Relaxed structures: amorphous Ge31As26P12Se31

A learned potential made each cell by melting and quenching, and DFT then relaxed it at 0 K.

A cell of the glass, with its volume free (26 As, 31 Ge, 12 P and 31 Se atoms), relaxed in r2SCAN+rVV10:
100
Lattice="13.8676 0 0 0 13.8676 0 0 0 13.8676" pbc="T T T"
As 9.871 1.557 0.035
Ge 7.628 6.497 0.306
Ge 2.427 0.131 0.47
Se 12.407 12.753 0.65
Se 3.941 8.007 0.663
Ge 5.954 12.104 0.758
Se 3.551 11.679 0.851
As 8.918 13.595 1.407
As 13.278 2.161 1.623
Se 1.069 5.934 1.676
As 6.521 0.385 1.764
Se 7.297 10.425 1.859
Ge 0.434 13.71 2.018
As 11.657 7.641 2.203
As 4.499 4.346 2.38
Ge 3.277 6.507 2.373
As 10.239 4.103 2.476
As 7.88 3.197 2.728
As 7.362 7.043 2.729
Ge 0.798 3.833 2.795
Se 0.801 9.846 2.799
Ge 9.713 6.402 3.161
P 11.01 9.655 3.216
Ge 10.021 0.57 3.517
P 12.847 10.941 3.63
As 12.341 1.506 3.832
As 6.486 4.967 3.826
As 2.9 3.099 3.895
As 4.415 9.792 4.044
P 13.077 4.68 4.399
As 12.698 7.005 4.395
Ge 2.213 10.799 4.434
P 11.263 3.495 4.574
Se 3.492 7.607 4.551
Se 1.894 13.21 4.657
As 8.586 2.158 4.846
Se 10.194 12.438 4.878
P 10.155 9.02 5.184
Se 6.876 0.551 5.429
As 10.46 6.733 5.476
P 13.118 10.765 5.852
As 2.759 4.335 6.026
Se 7.579 10.102 5.987
Ge 5.249 10.346 6.381
As 12.029 12.849 6.443
Ge 0.333 4.529 6.496
As 1.349 10.134 6.659
Ge 2.226 12.434 6.935
Ge 11.598 9.356 7.015
As 3.339 2.254 7.222
As 5.479 6.689 7.444
Ge 8.006 0.071 7.496
Se 10.137 1.208 7.514
Se 13.205 2.623 7.459
Se 0.382 6.639 7.529
Se 4.597 12.357 7.478
Ge 8.583 11.535 7.709
Se 4.358 8.82 8.044
As 10.988 11.455 8.226
Ge 1.291 1.806 8.546
As 6.651 3.207 8.535
Ge 12.059 7.395 8.645
Se 7.542 6.692 8.652
Se 0.912 13.319 8.702
P 4.385 3.38 8.973
As 3.762 5.677 9.018
As 6.642 0.85 9.396
Se 13.354 9.162 9.837
Se 8.096 10.489 9.791
Ge 10.279 1.665 9.87
Ge 1.586 7.885 9.855
Se 10.417 4.02 10.102
Ge 6.889 5.028 10.286
Ge 5.209 9.01 10.638
As 5.988 11.518 10.583
Se 1.295 2.776 10.692
Se 12.209 0.703 10.842
P 8.44 0.609 10.885
P 4.922 6.052 10.981
Ge 3.628 2.893 11.233
P 2.913 9.576 11.258
Ge 11.02 11.069 11.464
Se 4.676 0.789 11.707
Ge 8.676 4.204 11.756
Se 1.353 6.31 11.897
Ge 3.507 11.73 12.11
Se 1.344 12.993 12.244
P 8.023 1.995 12.526
Se 7.028 8.159 12.533
P 7.13 11.988 12.581
Ge 10.841 13.479 12.573
Ge 13.377 11.376 12.709
Ge 3.755 4.954 12.799
Ge 2.077 8.291 12.972
Se 9.74 5.618 13.357
Se 10.39 9.585 13.356
Ge 8.091 10.073 13.488
Se 13.845 9.182 13.625
Ge 5.606 1.882 13.763
Se 6.277 4.635 13.772

A cell of the glass, with its volume free (26 As, 31 Ge, 12 P and 31 Se atoms), relaxed in r2SCAN+rVV10:
100
Lattice="13.6341 0 0 0 13.6341 0 0 0 13.6341" pbc="T T T"
Se 12.855 4.222 0.42
As 2.74 5.681 0.416
Se 4.906 11.709 0.606
Se 10.17 1.232 0.761
Ge 12.416 1.925 0.948
As 3.81 3.51 0.877
Ge 6.068 4.455 0.92
Se 13.362 7.477 1.248
Ge 1.231 9.387 1.185
Se 9.788 7.156 1.373
As 6.228 6.795 1.801
Se 7.701 3.196 2.041
Se 0.396 11.369 2.12
Ge 8.867 11.584 2.071
Ge 6.399 1.164 2.156
P 3.914 6.614 2.276
Ge 11.497 10.641 2.254
As 3.2 8.834 2.685
As 7.079 9.899 2.869
Se 13.421 1.362 3.072
As 3.002 3.097 3.13
Ge 10.923 8.264 3.26
P 8.081 13.518 3.307
Se 3.194 13.359 3.42
P 12.193 4.62 3.522
As 4.72 1.527 3.95
As 9.772 1.216 4.232
P 0.444 5.49 4.316
P 8.807 9.099 4.316
Ge 3.403 5.326 4.395
P 0.217 7.716 4.394
P 12.165 2.643 4.539
Ge 10.749 6.086 4.638
Se 11.444 11.585 4.559
Se 8.451 5.612 4.652
P 2.352 8.254 4.807
As 5.994 10.517 5.015
Ge 3.842 11.79 5.087
Ge 7.53 12.42 5.288
As 1.7 10.471 5.365
Ge 5.563 7.611 5.463
P 9.51 10.905 5.491
Se 5.372 5.109 5.741
As 8.27 2.37 5.877
As 8.106 7.593 5.999
As 12.565 8.343 6.344
Se 2.374 2.521 6.393
P 0.002 5.187 6.45
Se 0.073 13.245 6.396
Ge 0.011 2.842 6.5
As 11.578 6.218 6.967
As 7.59 0.383 7.177
As 5.246 1.198 7.241
As 10.256 2.844 7.319
As 4.097 12.643 7.421
Ge 2.066 0.363 7.467
Se 4.743 8.484 7.61
Se 1.698 5.999 7.672
Ge 13.086 11.308 7.77
As 1.797 10.257 7.88
Ge 10.442 11.231 7.858
Ge 0.626 8.126 8.086
As 10.921 0.661 8.29
Ge 13.006 1.924 8.757
Se 10.344 8.979 8.786
Ge 5.52 6.64 9.023
As 5.215 2.141 9.627
Ge 9.752 3.725 9.564
As 1.269 0.583 9.75
Se 8.892 5.867 9.775
Se 12.268 3.952 10.005
Se 7.683 12.564 10.064
Se 6.89 8.469 10.191
Se 12.793 11.767 10.192
Se 13.539 7.79 10.34
Se 3.488 7.067 10.434
Ge 11.946 9.551 10.456
Ge 9.776 0.308 10.605
Se 4.043 12.17 10.692
Ge 3.013 1.963 10.88
Ge 5.805 0.22 11.068
Se 1.949 4.171 11.075
Se 8.757 2.376 11.206
As 7.936 10.761 11.836
Ge 13.584 3.299 12.002
Ge 5.368 10.238 12.024
Se 6.134 4.568 12.093
Ge 8.531 5.636 12.211
P 7.718 7.935 12.25
Ge 4.478 6.404 12.413
Se 13.332 0.98 12.548
Se 2.16 9.661 12.656
Se 11.283 9.701 12.739
As 10.497 12.992 12.912
Ge 2.733 12.074 12.994
As 11.467 7.375 13.301
Ge 2.967 1.308 13.4
P 5.855 7.996 13.448
As 8.158 12.509 13.522
Ge 5.377 0.398 13.609

A cell of the glass, with its volume free (26 As, 31 Ge, 12 P and 31 Se atoms), relaxed in r2SCAN+rVV10:
100
Lattice="13.7001 0 0 0 13.7001 0 0 0 13.7001" pbc="T T T"
Ge 5.688 7.992 0.152
As 11.186 2.363 0.521
Ge 12.009 4.664 0.557
Se 0.552 13.197 0.671
Ge 2.019 5.356 0.919
As 13.103 9.007 0.931
Se 11.55 10.88 0.946
P 4.047 1.376 1.09
Se 9.62 7.252 1.945
Ge 12.589 0.713 1.994
Se 8.43 13.168 1.995
Ge 2.057 0.6 2.111
As 7.012 4.918 2.125
Se 4.603 11.96 2.21
Se 7.314 2.573 2.689
Se 12.731 5.335 2.73
Ge 11.877 7.578 2.703
As 8.514 10.918 2.702
Se 5.7 8.094 2.787
Se 0.579 2.291 2.926
As 4.602 4.881 2.944
Ge 4.928 2.451 2.957
Ge 6.168 10.37 3.141
Ge 10.291 0.491 3.279
As 0.842 11.105 3.834
As 2.844 12.61 3.854
As 2.637 7.691 4.029
P 13.068 12.89 4.226
Ge 7.54 5.647 4.415
P 11.023 12.194 4.482
P 3.445 9.734 4.921
Se 4.025 1.715 5.047
As 11.935 8.35 5.068
As 7.518 10.903 5.148
P 5.29 5.118 5.189
P 6.646 13.048 5.182
Se 8.311 7.639 5.427
Ge 0.667 8.206 5.499
Se 8.991 4.142 5.584
P 8.367 0.681 5.671
As 0.305 0.618 5.867
Ge 3.337 6.261 5.917
As 1.401 4.732 5.994
As 1.552 10.391 6.135
P 11.967 6.204 6.171
As 11.834 1.771 6.362
Ge 10.426 13.406 6.393
Ge 5.254 3.158 6.534
As 5.089 9.021 6.47
P 5.182 12.861 6.902
Ge 8.788 5.997 7.097
As 0.312 6.534 7.311
Ge 7.326 2.004 7.351
As 1.52 2.799 7.595
Se 3.736 7.581 7.853
Se 0.722 13.111 7.902
P 5.13 10.889 7.967
Se 10.841 6.491 8.152
Se 10.58 12.092 8.341
Se 6.848 5.656 8.446
Ge 3.73 3.187 8.56
Se 8.403 9.206 8.597
As 6.381 0.127 8.65
As 11.682 1.956 8.783
Se 3.285 11.379 9.088
As 13.479 3.653 9.152
Ge 12.452 13.319 9.195
Ge 7.647 3.549 9.333
Ge 6.742 10.398 9.711
As 4.516 1.211 9.891
As 13.337 9.864 9.925
Se 3.496 5.077 10.012
Se 9.565 3.837 10.596
Ge 8.987 7.903 10.663
Se 5.341 8.712 10.789
Ge 3.096 9.63 10.828
P 5.97 2.743 10.894
As 11.173 9.31 11.048
As 13.422 12.077 11.113
As 13.293 6.476 11.228
Ge 0.248 3.013 11.527
Ge 0.97 8.626 11.807
Ge 7.771 11.368 11.808
Se 2.188 1.775 12.023
Se 11.937 1.803 12.023
Ge 4.745 4.528 12.027
Se 9.574 12.934 11.952
Se 6.807 5.676 12.314
Ge 11.347 11.388 12.292
Se 7.125 1.784 12.496
Ge 11.937 7.8 12.79
Se 8.34 9.281 12.771
Se 2.658 11.105 12.757
Ge 8.522 3.853 12.889
P 0.241 4.975 12.867
Se 5.984 12.435 12.86
Se 3.432 6.799 13.172
As 10.198 6.273 13.546
Ge 3.192 3.269 13.626
Ge 4.75 10.515 13.683

A cell of the glass, with its volume free (26 As, 31 Ge, 12 P and 31 Se atoms), relaxed in r2SCAN+rVV10:
100
Lattice="13.6065 0 0 0 13.6065 0 0 0 13.6065" pbc="T T T"
Ge 5.711 13.585 0.526
As 0.908 4.547 0.592
P 3.637 10.947 0.589
Se 6.013 8.684 0.769
P 3.431 13.084 0.766
Ge 3.291 5.115 0.927
Ge 13.392 6.728 0.863
Se 13.203 10.753 0.942
Ge 8.088 7.508 0.956
Ge 11.876 12.712 1.09
Se 8.663 1.522 1.276
Se 3.897 2.781 1.272
Ge 10.291 8.762 1.257
Ge 9.636 4.545 1.555
P 11.21 6.541 1.674
Se 8.537 11.252 1.664
Se 13.197 0.867 1.977
Ge 5.326 10.398 2.459
As 6.666 12.526 2.631
Ge 6.403 4.142 2.72
As 3.929 6.647 2.786
P 10.394 11.946 2.768
P 0.231 7.822 2.925
Se 8.197 6.109 3.01
As 0.879 3.912 3.602
P 11.899 7.035 3.713
Se 3.205 10.076 3.736
Se 10.584 3.548 3.812
Ge 1.75 6.28 3.8
Ge 10.796 9.789 3.95
Ge 11.979 1.457 3.95
As 9.868 0.13 4.149
Se 3.828 0.026 4.202
Se 6.787 9.027 4.191
Se 7.302 2.385 4.324
As 4.61 4.854 4.346
Ge 12.424 4.91 4.498
Ge 5.52 1.273 5.338
Se 12.796 9.882 5.423
P 1.653 2.917 5.527
As 8.996 10.822 5.452
As 0.804 13.156 5.802
As 13.325 1.656 6.128
Se 1.991 6.892 6.095
As 3.394 10.02 6.09
Ge 5.345 6.267 6.248
Ge 5.638 8.787 6.214
P 10.278 12.666 6.202
Ge 3.93 12.503 6.389
Ge 12.492 11.932 6.513
Se 6.354 12.868 6.518
Se 7.649 5.609 6.595
Ge 1.196 4.778 6.906
Se 12.45 5.073 6.87
As 9.189 8.841 6.905
As 4.271 2.622 6.951
Ge 8.658 0.802 7.242
Se 9.96 2.849 7.228
P 7.186 9.527 7.945
As 3.214 0.659 8.167
As 6.323 2.632 8.423
Ge 4.329 5.586 8.465
Ge 10.771 9.407 8.746
Ge 0.555 9.968 8.718
As 2.324 4.2 8.971
Ge 7.618 5.893 8.955
Se 12.616 8.002 9.038
Se 12.015 11.51 8.987
Se 3.867 7.791 9.368
Se 12.537 2.348 9.512
Ge 10.294 3.102 9.523
P 5.134 0.994 9.626
Se 9.977 5.559 9.606
Ge 6.412 12.506 9.571
Se 8.808 13.525 9.668
P 5.953 4.489 9.845
As 7.038 8.176 9.875
As 0.907 5.562 10.443
As 3.287 11.785 10.637
Se 9.257 8.974 10.729
As 8.522 2.008 10.877
As 1.154 10.63 11.149
Ge 2.743 7.005 11.321
As 4.078 2.106 11.429
Ge 13.289 2.449 11.755
Ge 10.147 6.727 11.932
P 1.427 3.945 12.038
Se 0.46 0.21 12.083
Ge 2.856 0.075 12.166
As 4.771 10.533 12.176
As 13.201 7.821 12.327
Se 6.577 12.187 12.28
Se 4.423 5.774 12.537
Se 10.855 12.955 12.535
As 1.835 8.839 12.686
Se 7.986 5.864 12.759
Ge 9.868 1.474 12.942
As 11.732 9.685 12.916
Se 11.478 3.289 13.07
As 5.732 2.371 13.322

A cell of the glass, with its volume free (26 As, 31 Ge, 12 P and 31 Se atoms), relaxed in r2SCAN+rVV10:
100
Lattice="13.7159 0 0 0 13.7159 0 0 0 13.7159" pbc="T T T"
P 1.988 3.263 0.018
Ge 7.086 1.049 0.168
Se 5.446 3.889 0.293
P 9.515 1.032 0.427
P 6.231 9.474 0.544
As 10.336 12.601 0.536
Se 9.456 5.162 0.781
Se 1.819 7.804 0.872
As 12.527 2.995 1.025
Se 13.206 10.476 1.013
As 11.941 8.432 1.301
As 0.945 1.725 1.453
Ge 8.42 9.629 1.461
P 6.609 12.882 1.657
Ge 7.597 6.225 1.928
Se 2.95 11.521 1.955
P 8.587 12.02 1.987
As 3.644 6.867 2.098
Ge 1.413 9.744 2.158
P 9.604 2.277 2.254
Se 12.877 5.035 2.26
P 7.455 2.212 2.426
Ge 4.87 3.684 2.685
As 2.635 4.762 2.961
Se 4.442 1.378 3.263
As 8.79 8.043 3.257
P 6.583 0.488 3.487
Ge 11.304 10.725 3.64
As 6.943 4.379 3.819
Se 5.563 10.201 3.926
Ge 10.275 1.207 4.236
As 9.483 12.517 4.17
Se 13.048 12.364 4.334
Se 12.601 1.796 4.442
Ge 12.333 4.153 4.399
Se 1.367 9.011 4.436
Ge 6.91 8.38 4.831
As 5.694 6.339 5.055
Se 10.212 4.976 5.165
As 2.682 5.706 5.28
Se 2.82 12.63 5.417
Ge 0.883 11.09 5.512
Se 11.017 9.217 5.57
Ge 9.28 2.888 5.908
Ge 0.355 4.955 5.921
Ge 4.587 11.065 5.898
As 6.855 2.915 6.052
Ge 8.196 11.265 6.085
As 3.614 3.727 6.576
Ge 6.566 5.177 7.021
Se 7.678 8.903 7.08
Se 6.161 12.417 7.106
Ge 1.32 3.255 7.407
Se 12.999 6.45 7.44
Se 3.792 9.423 7.356
Ge 11.473 10.504 7.473
Se 0.611 1.022 7.681
Se 9.803 12.218 7.725
As 0.079 11.281 7.819
Se 10.354 2.702 8.146
P 4.485 5.353 8.105
P 8.317 6.137 8.236
Ge 2.555 13.27 8.182
As 1.357 7.19 8.383
Se 4.37 1.282 8.568
Ge 5.84 10.056 8.62
Ge 0.158 9.231 9.198
Se 11.495 9.004 9.344
Ge 8.797 0.946 9.393
Ge 6.676 7.455 9.469
Ge 9.196 4.424 9.587
P 1.403 3.807 9.718
Ge 3.5 2.741 10.197
As 5.077 4.546 10.232
Se 10.986 5.536 10.708
As 1.327 5.969 10.654
As 13.28 2.686 10.804
As 8.219 9.036 10.835
Se 10.723 0.251 10.872
Se 8.118 2.854 11.142
As 3.771 6.396 11.197
As 2.46 11.403 11.242
As 0.717 0.553 11.298
Se 4.223 9.717 11.366
Se 0.683 9.827 11.467
As 7.738 6.861 11.807
Ge 9.63 11.852 11.843
Se 7.176 12.582 11.834
Ge 6.479 10.311 12.044
Ge 2.684 1.699 12.186
Ge 10.426 2.375 12.299
As 0.003 4.102 12.811
Ge 10.168 6.694 12.8
Se 12.599 7.153 13.074
Se 4.091 0.144 13.236
As 10.158 9.179 13.48
Ge 4.492 6.03 13.639
Ge 2.228 12.372 13.563
As 0.096 13.675 13.612
P 6.503 7.378 13.708

A cell of the glass, with its volume free (26 As, 31 Ge, 12 P and 31 Se atoms), relaxed in r2SCAN+rVV10:
100
Lattice="13.7376 0 0 0 13.7376 0 0 0 13.7376" pbc="T T T"
Ge 11.33 9.067 0.03
Se 10.836 3.231 0.129
Ge 12.835 4.507 0.227
Ge 1.545 10.223 0.471
Ge 5.506 3.22 0.65
Ge 8.229 0.397 0.823
P 11.971 0.175 1.134
P 12.111 6.564 1.128
P 8.238 11.83 1.102
As 5.821 0.862 1.224
As 9.236 8.694 1.253
P 12.94 9.908 1.49
Ge 2.441 2.417 1.551
Se 2.074 0.118 1.726
As 9.781 6.302 1.753
Se 0.231 3.376 2.049
Ge 5.915 11.459 1.984
Ge 11.938 11.874 2.393
As 10.063 0.821 2.451
Se 5.263 4.587 2.574
Ge 3.971 8.321 2.614
Se 2.424 10.263 2.84
P 13.148 6.662 3.015
As 9.575 12.167 3.161
Ge 1.596 5.394 3.341
P 12.816 8.782 3.327
Se 6.292 9.316 3.403
As 3.783 2.998 3.579
As 5.653 1.225 3.692
As 4.484 12.801 3.749
As 10.2 6.777 4.147
As 8.852 3.655 4.181
Se 13.403 12.174 4.256
Ge 11.388 4.492 4.414
Ge 10.695 9.337 4.492
Se 3.23 7.13 4.66
Ge 0.682 9.913 4.791
As 8.001 5.934 4.872
P 0.568 4.572 5.432
Ge 10.523 13.102 5.517
Se 1.882 1.118 5.579
As 11.81 1.504 5.663
Ge 6.204 9.948 5.733
As 8.082 0.297 5.787
Ge 4.729 11.88 5.995
P 8.682 2.512 6.187
Se 8.423 10.493 6.314
As 0.151 6.602 6.413
Se 5.261 4.276 6.53
Se 11.834 9.349 6.748
Ge 1.935 3.195 6.821
P 10.839 4.782 6.837
Ge 3.427 8.287 6.751
Se 2.821 10.623 6.836
Ge 13.718 0.786 7.012
Se 5.764 8.086 7.146
As 8.808 5.98 7.203
Ge 11.464 11.658 7.332
As 10.593 2.51 7.546
Ge 7.398 3.977 7.532
P 4.866 13.523 7.675
As 2.108 6.55 8.033
As 7.131 0.206 8.052
Se 13.606 12.423 8.09
As 4.028 2.998 8.197
Se 12.287 5.844 8.172
Ge 7.894 11.649 8.354
Se 0.464 2.482 8.61
As 10.045 12.29 9.264
Ge 5.69 5.63 9.642
Se 1.254 8.07 9.681
Ge 4.762 12.293 9.687
Se 7.152 3.511 9.798
As 6.342 10.371 9.773
Se 3.54 4.48 10.028
Se 2.583 11.474 10.103
As 9.726 10.335 10.679
P 12.207 0.813 11.25
Se 13.222 10.502 11.308
Se 4.837 0.205 11.423
Se 8.716 6.927 11.405
As 12.106 8.352 11.469
As 10.572 2.564 11.576
Se 0.139 4.78 11.835
Ge 0.484 7.149 11.799
Ge 3.97 8.636 11.949
As 7.626 10.937 11.879
Ge 6.625 5.825 11.952
Se 0.438 1.453 12.135
As 9.094 0.568 12.195
Ge 3.017 12.541 12.212
Ge 11.17 11.119 12.449
Ge 7.903 8.626 12.888
P 11.152 13.419 12.868
Se 7.407 3.937 13.232
Se 3.373 3.27 13.271
Se 4.289 10.681 13.351
Ge 0.824 13.126 13.478
Se 5.81 7.54 13.57
Se 2.083 7.695 13.556
